Relaxed surfaces of Zr5TePb2 (Cmcm)

Miller indices refer to the conventional cell with roughly a = 14.6 Å, b = 8.4 Å, c = 5.8 Å. A slab's termination, or an adsorbate's site, needn't be the most stable one. Unless it was free, the lattice is the bulk crystal's, which may come from another functional.

A (110) slab (8 Pb, 4 Te and 20 Zr atoms), relaxed in r2SCAN+rVV10:
32
Lattice="5.7859 0 0 0 8.4682 0 0 0 28.3412" pbc="T T F"
Pb 4.339 5.458 7.431
Te 1.446 2.148 7.482
Zr 2.94 8.072 8.012
Zr 5.739 8.072 8.012
Zr 4.339 2.715 8.445
Zr 1.446 4.69 9.017
Zr 1.446 1.892 10.443
Zr 4.339 6.028 10.429
Pb 4.339 0.652 10.473
Pb 1.446 7.271 10.467
Zr 4.339 3.095 12.063
Zr 1.446 5.138 12.462
Zr 2.894 8.247 12.982
Zr 5.785 8.247 12.982
Te 4.339 5.695 13.281
Pb 1.446 2.373 13.386
Pb 4.339 1.61 14.955
Te 1.446 6.756 15.06
Zr 0.001 4.204 15.36
Zr 2.892 4.204 15.36
Zr 4.339 7.313 15.879
Zr 1.446 0.888 16.278
Zr 4.339 2.091 17.898
Pb 1.446 3.331 17.868
Pb 4.339 5.18 17.874
Zr 1.446 6.423 17.913
Zr 4.339 7.761 19.324
Zr 1.446 1.268 19.896
Zr 0.047 4.379 20.329
Zr 2.846 4.379 20.329
Te 4.339 1.835 20.859
Pb 1.446 6.994 20.911

A (001) slab (16 Pb, 8 Te and 40 Zr atoms), relaxed in r2SCAN+rVV10:
64
Lattice="8.7158 0 0 0 14.5217 0 0 0 26.5717" pbc="T T F"
Zr 8.636 5.025 7.588
Zr 8.636 9.496 7.588
Pb 1.783 2.966 8.601
Pb 1.783 11.556 8.601
Te 5.383 0 8.734
Pb 6.061 4.304 8.665
Pb 6.061 10.218 8.665
Te 1.098 7.261 8.863
Zr 6.681 7.261 9.122
Zr 1.825 0 9.253
Zr 7.801 1.624 9.257
Zr 3.474 5.646 9.28
Zr 3.474 8.875 9.28
Zr 7.801 12.897 9.257
Zr 4.334 2.37 10.217
Zr 4.334 12.151 10.217
Zr 8.705 4.911 10.403
Zr 8.705 9.611 10.403
Zr 6.338 0 11.687
Te 3.316 0 11.786
Zr 1.01 1.76 11.797
Pb 2.63 4.357 11.843
Zr 5.372 5.526 11.761
Zr 5.372 8.996 11.761
Pb 2.63 10.164 11.843
Zr 1.01 12.761 11.797
Pb 6.965 2.889 11.855
Zr 2.034 7.261 11.903
Te 7.691 7.261 11.913
Pb 6.965 11.633 11.855
Zr 4.353 2.364 13.246
Zr 4.353 12.158 13.246
Zr 0.005 4.897 13.326
Zr 0.005 9.625 13.326
Zr 2.324 0 14.669
Te 5.382 0 14.659
Pb 1.728 2.903 14.729
Pb 6.108 4.372 14.716
Pb 6.108 10.15 14.716
Pb 1.728 11.618 14.729
Zr 7.701 1.735 14.811
Zr 3.348 5.501 14.775
Te 1.042 7.261 14.786
Zr 3.348 9.021 14.775
Zr 7.701 12.787 14.811
Zr 6.735 7.261 14.885
Zr 4.369 2.35 16.169
Zr 4.369 12.171 16.169
Zr 0.024 4.891 16.354
Zr 0.024 9.631 16.354
Zr 0.884 1.614 17.291
Zr 5.273 5.637 17.315
Zr 2.533 7.261 17.319
Zr 5.273 8.885 17.315
Zr 0.884 12.907 17.291
Zr 6.393 0 17.45
Te 3.26 0 17.709
Te 7.691 7.261 17.838
Pb 7.013 2.957 17.907
Pb 7.013 11.565 17.907
Pb 2.575 4.295 17.971
Pb 2.575 10.227 17.971
Zr 4.438 2.235 18.983
Zr 4.438 12.286 18.983

A (111) slab (12 Pb, 6 Te and 30 Zr atoms), relaxed in r2SCAN+rVV10:
48
Lattice="8.4682 0 0 -3.9829 9.4511 0 0 0 28.5902" pbc="T T F"
Te 1.729 6.997 7.914
Pb 3.327 2.852 8.318
Zr 0.248 9.446 8.303
Zr 0.492 1.591 8.653
Zr 6.378 2.593 8.798
Pb -2.408 8.097 8.876
Zr 4.135 5.738 8.968
Zr 1.174 4.27 9.882
Zr 3.313 8.828 9.906
Pb -1.61 5.156 10.202
Zr 0.235 7.545 10.451
Zr 2.109 0.9 10.884
Pb 5.107 0.938 10.978
Zr 4.319 3.822 11.219
Te 2.78 6.312 11.457
Zr -0.848 2.241 11.739
Zr -3.037 7.234 12.122
Te 1.743 3.171 12.599
Zr 0.164 5.699 12.696
Pb -0.631 8.581 13.178
Zr 2.472 8.576 13.213
Zr 4.261 2.036 13.589
Pb 6.082 4.443 13.606
Zr 3.31 5.207 14.217
Zr 1.175 0.702 14.374
Pb 6.872 1.467 14.985
Zr 0.224 3.873 15.001
Zr -1.969 6.785 15.378
Pb 1.134 6.78 15.412
Zr 4.321 0.21 15.895
Te 2.742 2.738 15.991
Zr 3.539 8.126 16.468
Zr 5.333 3.668 16.851
Te -2.278 9.048 17.134
Zr 0.166 2.087 17.371
Pb -0.621 4.971 17.612
Zr 2.376 5.009 17.706
Zr 0.267 7.815 18.139
Pb 6.096 0.753 18.388
Zr 3.312 1.639 18.708
Zr 5.658 6.532 18.685
Zr 0.35 0.171 19.622
Pb 2.911 7.263 19.714
Zr 6.576 3.316 19.793
Zr 3.994 4.318 19.937
Pb 1.158 3.057 20.272
Zr 0.254 5.914 20.288
Te -1.227 8.363 20.676

A (130) slab (16 Pb, 8 Te and 40 Zr atoms), relaxed in r2SCAN+rVV10:
64
Lattice="5.7859 0 0 0 22.2141 0 0 0 28.1309" pbc="T T F"
Pb 4.339 2.6 7.601
Pb 4.339 19.15 8.623
Zr 4.339 22.129 8.698
Zr 1.446 1.28 8.87
Zr 2.943 4.896 9.008
Zr 5.736 4.896 9.008
Zr 1.446 20.288 9.141
Te 1.446 7.445 9.24
Te 4.339 14.779 9.874
Pb 4.339 10.511 10.195
Zr 4.339 7.637 10.402
Zr 2.933 17.351 10.646
Zr 5.746 17.351 10.646
Zr 4.339 2.216 10.726
Pb 1.446 3.314 11.046
Zr 1.446 9.612 11.267
Zr 4.339 20.635 11.35
Zr 2.929 12.71 11.618
Zr 5.749 12.71 11.618
Pb 4.339 5.082 11.691
Zr 1.446 0.399 11.887
Zr 1.446 6.405 12.025
Pb 1.446 19.635 11.964
Te 1.446 15.194 12.137
Zr 4.339 15.357 12.965
Te 4.339 0.683 13.125
Zr 4.339 9.739 13.209
Pb 4.339 18.25 13.239
Zr 2.9 3.26 13.692
Zr 5.779 3.26 13.692
Pb 1.446 11.152 13.765
Zr 1.446 17.354 14.002
Zr 4.339 6.57 14.129
Pb 4.339 12.772 14.366
Zr 0.007 20.664 14.439
Zr 2.886 20.664 14.439
Pb 1.446 5.674 14.892
Zr 1.446 14.185 14.922
Te 1.446 1.027 15.006
Zr 1.446 8.567 15.166
Te 4.339 8.73 15.994
Zr 4.339 17.519 16.106
Zr 4.339 1.311 16.244
Pb 4.339 4.289 16.167
Pb 1.446 18.842 16.44
Zr 0.036 11.214 16.513
Zr 2.856 11.214 16.513
Zr 1.446 3.289 16.781
Zr 4.339 14.312 16.864
Pb 4.339 20.61 17.085
Zr 1.446 21.708 17.405
Zr 0.04 6.573 17.484
Zr 2.853 6.573 17.484
Zr 1.446 16.287 17.729
Pb 1.446 13.413 17.935
Te 1.446 9.145 18.257
Te 4.339 16.479 18.891
Zr 4.339 3.636 18.99
Zr 0.05 19.028 19.123
Zr 2.843 19.028 19.123
Zr 4.339 0.43 19.261
Zr 1.446 1.794 19.432
Pb 1.446 4.774 19.508
Pb 1.446 21.324 20.53

A (011) slab (20 Pb, 10 Te and 50 Zr atoms), relaxed in r2SCAN+rVV10:
80
Lattice="10.4614 0 0 0 14.5217 0 0 0 25.917" pbc="T T F"
Te 0.091 0 7.381
Pb 10.105 4.37 7.677
Pb 10.105 10.152 7.677
Zr 5.791 1.77 7.891
Zr 5.791 12.752 7.891
Pb 4.136 4.396 8.038
Pb 4.136 10.125 8.038
Zr 1.84 2.364 8.086
Zr 7.163 4.689 8.148
Zr 7.163 9.833 8.148
Zr 1.84 12.157 8.086
Zr 9.859 7.261 8.436
Te 3.593 0 8.483
Zr 8.79 1.771 8.895
Zr 4.342 7.261 8.865
Zr 8.79 12.751 8.895
Te 7.156 7.261 9.611
Zr 1.861 5.458 9.791
Zr 1.861 9.064 9.791
Zr 1.117 0 10.322
Zr 3.594 2.341 10.423
Zr 3.594 12.18 10.423
Zr 6.067 0 10.472
Pb 6.61 2.949 10.47
Pb 6.61 11.573 10.47
Zr 8.825 4.946 10.55
Zr 8.825 9.576 10.55
Pb 0.567 2.855 10.752
Pb 0.567 11.666 10.752
Zr 5.382 5.645 11.309
Te 0.122 7.261 11.25
Zr 5.382 8.877 11.309
Te 3.524 0 12.226
Zr 8.853 1.732 12.4
Zr 8.853 12.79 12.4
Pb 2.99 4.392 12.575
Pb 2.99 10.129 12.575
Zr 7.912 7.261 12.809
Zr 5.231 2.316 12.959
Zr 0 4.831 12.959
Zr 0 9.69 12.959
Zr 5.231 12.205 12.959
Zr 2.55 7.261 13.108
Pb 7.471 4.392 13.342
Pb 7.471 10.129 13.342
Zr 1.608 1.732 13.517
Zr 1.608 12.79 13.517
Te 6.937 0 13.691
Zr 5.079 5.645 14.608
Zr 5.079 8.877 14.608
Te 10.34 7.261 14.667
Pb 9.895 2.855 15.165
Pb 9.895 11.666 15.165
Zr 4.394 0 15.445
Pb 3.852 2.949 15.447
Zr 1.636 4.946 15.367
Zr 1.636 9.576 15.367
Pb 3.852 11.573 15.447
Zr 6.867 2.341 15.494
Zr 6.867 12.18 15.494
Zr 9.344 0 15.595
Zr 8.6 5.458 16.126
Zr 8.6 9.064 16.126
Te 3.305 7.261 16.306
Zr 1.672 1.771 17.022
Zr 1.672 12.751 17.022
Zr 6.119 7.261 17.052
Te 6.869 0 17.434
Zr 0.602 7.261 17.481
Zr 8.621 2.364 17.831
Zr 3.298 4.689 17.769
Zr 3.298 9.833 17.769
Zr 8.621 12.157 17.831
Pb 6.326 4.396 17.879
Pb 6.326 10.125 17.879
Zr 4.671 1.77 18.026
Zr 4.671 12.752 18.026
Pb 0.357 4.37 18.24
Pb 0.357 10.152 18.24
Te 10.37 0 18.536

A (010) slab (12 Pb, 6 Te and 30 Zr atoms), relaxed in r2SCAN+rVV10:
48
Lattice="5.7859 0 0 0 14.5217 0 0 0 28.3911" pbc="T T F"
Pb 4.339 2.822 8.084
Pb 4.339 11.699 8.084
Te 4.339 7.261 8.465
Zr 4.339 0 8.706
Zr 1.446 1.634 8.986
Zr 1.446 12.887 8.986
Zr 2.94 4.895 9.785
Zr 5.739 4.895 9.785
Zr 2.94 9.626 9.785
Zr 5.739 9.626 9.785
Te 1.446 7.261 10.739
Zr 4.339 1.902 11.088
Zr 4.339 12.62 11.088
Pb 1.446 2.969 11.574
Zr 4.339 7.261 11.598
Pb 1.446 11.552 11.574
Zr 1.446 0 11.95
Pb 4.339 4.543 12.53
Pb 4.339 9.979 12.53
Te 4.339 0 13.228
Zr 1.446 5.629 13.154
Zr 1.446 8.893 13.154
Zr 0 2.422 14.196
Zr 2.893 2.422 14.196
Zr 0 12.1 14.196
Zr 2.893 12.1 14.196
Te 1.446 0 15.163
Zr 4.339 5.629 15.237
Zr 4.339 8.893 15.237
Pb 1.446 4.543 15.861
Pb 1.446 9.979 15.861
Zr 4.339 0 16.441
Pb 4.339 2.969 16.817
Zr 1.446 7.261 16.793
Pb 4.339 11.552 16.817
Zr 1.446 1.902 17.304
Zr 1.446 12.62 17.304
Te 4.339 7.261 17.652
Zr 0.047 4.895 18.606
Zr 2.846 4.895 18.606
Zr 0.047 9.626 18.606
Zr 2.846 9.626 18.606
Zr 4.339 1.634 19.405
Zr 4.339 12.887 19.405
Zr 1.446 0 19.685
Te 1.446 7.261 19.927
Pb 1.446 2.822 20.307
Pb 1.446 11.699 20.307

A (312) slab (20 Pb, 10 Te and 50 Zr atoms), relaxed in r2SCAN+rVV10:
80
Lattice="10.2561 0 0 -0.4148 14.9489 0 0 0 25.9233" pbc="T T F"
Pb 8.404 14.843 7.386
Te 7.93 10.175 7.647
Pb 8.057 4.432 7.698
Zr 3.814 1.849 7.965
Zr 3.559 13.057 7.951
Zr -0.025 2.459 8.101
Pb 2.059 10.337 8.125
Te 2.132 4.505 8.179
Zr 5.135 4.701 8.238
Zr 5.034 10.079 8.192
Zr -0.303 12.284 8.153
Zr 7.915 7.309 8.447
Pb 1.237 14.858 8.519
Zr 6.772 12.862 8.822
Zr 6.89 1.702 8.877
Zr 2.193 7.411 9.046
Pb 5.157 7.414 9.623
Zr -0.066 5.528 9.984
Zr -0.145 9.337 9.951
Zr 1.811 2.42 10.435
Te 4.765 2.855 10.435
Zr 6.78 9.893 10.48
Pb 4.557 11.955 10.473
Zr 1.512 12.41 10.471
Zr 4.112 14.893 10.487
Zr 6.794 4.954 10.572
Zr 9.036 14.888 10.585
Pb 9.037 2.837 10.798
Te 8.837 12.016 10.81
Zr 3.378 5.482 11.168
Zr 3.332 9.277 11.152
Pb 8.328 7.41 11.376
Pb 1.517 14.907 12.183
Zr 6.71 13.215 12.408
Zr 6.78 1.971 12.471
Te 1.069 10.264 12.595
Pb 1.103 4.408 12.688
Zr 0.965 7.373 12.768
Zr 3.451 2.454 12.944
Zr 8.407 9.988 12.925
Zr 8.427 4.871 12.998
Zr 3.126 12.404 12.979
Zr 5.612 7.485 13.155
Pb 5.474 10.45 13.236
Te 5.508 4.594 13.328
Zr 10.124 1.644 13.515
Zr -0.203 12.888 13.453
Pb 4.646 14.9 13.74
Pb 8.505 7.448 14.547
Zr 3.246 5.581 14.772
Zr 3.2 9.376 14.756
Te 7.996 2.843 15.114
Pb 7.796 12.021 15.126
Zr 7.383 14.919 15.338
Pb 2.02 2.903 15.45
Zr 10.053 4.965 15.443
Zr -0.217 9.904 15.351
Zr 2.051 14.914 15.436
Zr 5.066 2.449 15.452
Te 1.812 12.003 15.488
Zr 4.767 12.439 15.488
Zr 6.643 9.33 15.939
Zr 6.722 5.521 15.972
Pb 1.421 7.444 16.3
Zr 4.384 7.448 16.878
Zr -0.313 13.156 17.046
Zr 10.061 1.997 17.101
Pb 5.34 0 17.404
Zr 8.918 7.549 17.477
Zr 1.543 4.78 17.731
Zr 1.443 10.157 17.686
Te 4.446 10.354 17.745
Zr 6.88 2.574 17.771
Pb 4.518 4.521 17.798
Zr 6.602 12.4 17.822
Zr 3.018 1.801 17.973
Zr 2.763 13.009 17.959
Pb 8.776 10.426 18.226
Te 8.903 4.683 18.276
Pb 8.429 0.016 18.538
